Relaxed surfaces of ZrYCo7 (R-3m)

Miller indices refer to the conventional cell with roughly a = 4.9 Å, c = 35.6 Å. A slab's termination, or an adsorbate's site, needn't be the most stable one. Unless it was free, the lattice is the bulk crystal's, which may come from another functional.

A (1 0 -1 10) slab (56 Co, 8 Y and 8 Zr atoms, net moment 82.2 μB), relaxed in r2SCAN with the first 25 atoms held:
72
Lattice="4.9235 0 0 0 18.479 0 0 0 25.7781" pbc="T T F"
Co 2.462 5.96 11.01
Co 2.462 15.2 11.01
Co 0 0.166 11.324
Co 0 9.383 11.338
Co 2.462 3.585 11.644
Co 1.238 13.403 12.066
Co 3.685 13.403 12.066
Y 2.462 10.451 12.277
Co 1.231 7.6 12.372
Co 3.693 7.6 12.372
Zr 0 15.912 12.376
Zr 2.462 17.767 12.368
Y 0 4.749 12.467
Co 1.224 1.796 12.678
Co 3.7 1.796 12.678
Co 0 11.615 13.1
Co 2.462 5.816 13.406
Co 2.462 15.033 13.42
Co 0 0 13.735
Co 0 9.24 13.735
Co 2.462 3.446 14.049
Co 2.462 12.663 14.063
Co 0 6.864 14.369
Co 1.224 16.683 14.791
Co 3.7 16.683 14.791
Co 0 4.924 7.807
Co 2.462 17.591 8.087
Co 2.462 8.521 8.175
Co 2.462 5.993 8.429
Co 0 0.101 8.542
Co 0 2.444 8.549
Co 0 11.88 8.479
Co 2.462 15.251 8.765
Co 1.223 10.098 9.357
Co 3.7 10.098 9.357
Y 0 7.145 9.48
Co 1.263 4.3 9.605
Co 3.661 4.3 9.605
Zr 2.462 12.587 9.642
Zr 0 14.593 9.591
Y 2.462 1.412 9.698
Co 1.201 17.065 9.944
Co 3.723 17.065 9.944
Co 2.462 8.251 10.4
Co 0 11.792 10.725
Co 0 2.59 10.817
Zr 2.462 0.721 15.05
Zr 0 2.604 15.058
Co 1.227 10.904 15.122
Co 3.697 10.904 15.122
Y 0 13.694 15.057
Y 2.462 8.011 15.172
Co 1.241 5.112 15.441
Co 3.682 5.112 15.441
Co 2.462 14.977 15.891
Co 0 9.093 16.115
Co 0 18.277 16.199
Co 2.462 3.413 16.643
Co 2.462 12.506 16.617
Co 0 15.896 16.745
Co 0 6.605 16.913
Co 2.462 10.115 17.013
Co 1.243 1.486 17.207
Co 3.68 1.486 17.207
Zr 0 4.024 17.715
Co 1.205 14.131 17.679
Co 3.718 14.131 17.679
Y 2.462 17.171 17.713
Zr 2.462 6.076 17.84
Co 1.209 8.439 17.973
Co 3.714 8.439 17.973
Y 0 11.358 17.987
